Relaxed point defects in BaK3Nb4O12 (Im-3m)

Each is one defect in a periodic cell, named by the atoms that it adds and removes. Nearby atoms may have rearranged, and its site needn't be the most stable one. Unless it was free, the lattice is the bulk crystal's, which may come from another functional.

One O vacancy (Ba4K12Nb16O47, net moment 1 μB), relaxed in r2SCAN:
79
Lattice="-8.0478 -8.0478 0 -8.0478 0 8.0478 16.0956 16.0956 -16.0956" pbc="T T T"
O 6.16 8.109 -14.088
O 10.015 12.02 -14.067
O 12.074 14.078 -14.067
O 6.023 6.026 -12.074
O 10.015 10.076 -12.124
O 10.073 14.068 -12.072
Ba 4.034 4.054 -12.042
K 4.013 8.026 -12.042
Nb 2.016 6.036 -10.06
O 4.024 6.022 -10.074
Nb 6.037 6.038 -10.058
O 10.073 12.072 -10.076
Nb 2.004 2.013 -10.043
O 2.004 8.053 -10.04
O 6.048 8.051 -10.049
O 8.048 10.047 -10.047
Nb 6.043 10.061 -10.043
O 1.987 2.001 -8.052
K 4.013 4.054 -8.07
K 4.038 8.017 -8.079
O 6.061 10.049 -8.052
K 8.048 12.084 -8.07
O 2.004 6.055 -8.042
O 0 6.024 -6.051
Nb -2.004 -1.995 -6.034
O -1.987 -0.004 -6.047
Nb -1.936 2.01 -6.038
O 0 2.013 -6.035
Nb 1.936 2.01 -6.038
O 2.027 4.029 -6.023
Nb -2.002 6.009 -6.035
Nb 2.002 6.009 -6.035
O 4.022 6.03 -6.02
O 1.888 8.109 -6.041
Nb 2.23 10.052 -6.044
O 4.054 10.051 -6.045
O 6.021 12.077 -6.023
Ba -4.034 -3.994 -3.994
K -4.013 -0.022 -3.994
O -2.027 2.025 -4.019
K 0 4.044 -4.003
O 2.025 6.026 -4.026
K 0 8.004 -3.983
O -6.023 -4.026 -2.022
Nb -6.037 -2.01 -2.01
O -4.024 -2.026 -2.026
Nb -2.016 -2.012 -2.012
O -2.004 0.005 -1.992
O -4.022 2.028 -2.017
Nb -2.002 2.013 -2.039
O 0 1.996 -2.023
Nb 2.002 2.013 -2.039
O -2.025 4.022 -2.022
O 0 6.051 -1.997
O 2 8.051 -2.002
K -4.013 -3.994 -0.022
O -6.048 -2.002 0.003
O -2.004 -1.992 0.005
K -4.038 -0.031 -0.031
K 0 4.065 -0.044
O -2 6.046 0.003
Ba 0 8.027 -0.02
O -6.16 -6.041 0.061
O -1.888 2.007 0.061
O -10.015 -4.076 2.028
O -8.048 -1.999 2
Nb -6.043 -1.995 2.013
O -6.061 -0.004 2.001
O -4.054 2.003 2.003
Nb -2.23 2.004 2.004
O -10.015 -6.019 3.972
O -10.073 -2.028 4.024
K -8.048 -0.023 4.037
O -6.021 2.025 4.029
K -8.048 -3.978 4.07
O -12.074 -6.02 6.03
O -10.073 -4.024 6.02
O -8.048 -1.993 6.054
Ba -8.048 -0.05 7.998
